Relaxed crystal structures

CaAl12 (I4/mmm), relaxed in r2SCAN:
{"group": "I4/mmm", "cell": {"a": 9.274, "c": 5.332}, "sites": [["Ca", "2a", 0, 0, 0], ["Al", "8f", 0.25, 0.25, 0.25], ["Al", "8i", 0.3547, 0, 0], ["Al", "8j", 0.2788, 0.5, 0]]}

CaCu12 (I4/mmm), relaxed in r2SCAN:
{"group": "I4/mmm", "cell": {"a": 8.387, "c": 4.797}, "sites": [["Ca", "2a", 0, 0, 0], ["Cu", "8f", 0.25, 0.25, 0.25], ["Cu", "8i", 0.3563, 0, 0], ["Cu", "8j", 0.2726, 0.5, 0]]}

ErZn12 (I4/mmm), relaxed in r2SCAN:
{"group": "I4/mmm", "cell": {"a": 8.725, "c": 5.112}, "sites": [["Er", "2a", 0, 0, 0], ["Zn", "8f", 0.25, 0.25, 0.25], ["Zn", "8i", 0.354, 0, 0], ["Zn", "8j", 0.2831, 0.5, 0]]}

ErZn12 (I4/mmm), relaxed in OFR2:
{"group": "I4/mmm", "cell": {"a": 8.646, "c": 5.086}, "sites": [["Er", "2a", 0, 0, 0], ["Zn", "8f", 0.25, 0.25, 0.25], ["Zn", "8i", 0.3536, 0, 0], ["Zn", "8j", 0.2831, 0.5, 0]]}

SrMg12 (I4/mmm), relaxed in r2SCAN:
{"group": "I4/mmm", "cell": {"a": 10.445, "c": 5.934}, "sites": [["Sr", "2a", 0, 0, 0], ["Mg", "8f", 0.25, 0.25, 0.25], ["Mg", "8i", 0.3547, 0, 0], ["Mg", "8j", 0.2818, 0.5, 0]]}

ThAl12 (I4/mmm), relaxed in r2SCAN:
{"group": "I4/mmm", "cell": {"a": 9.197, "c": 5.345}, "sites": [["Th", "2a", 0, 0, 0], ["Al", "8f", 0.25, 0.25, 0.25], ["Al", "8i", 0.3557, 0, 0], ["Al", "8j", 0.2804, 0.5, 0]]}

CaMg12 (I4/mmm), relaxed in r2SCAN:
{"group": "I4/mmm", "cell": {"a": 10.355, "c": 5.9}, "sites": [["Ca", "2a", 0, 0, 0], ["Mg", "8f", 0.25, 0.25, 0.25], ["Mg", "8i", 0.3531, 0, 0], ["Mg", "8j", 0.2853, 0.5, 0]]}
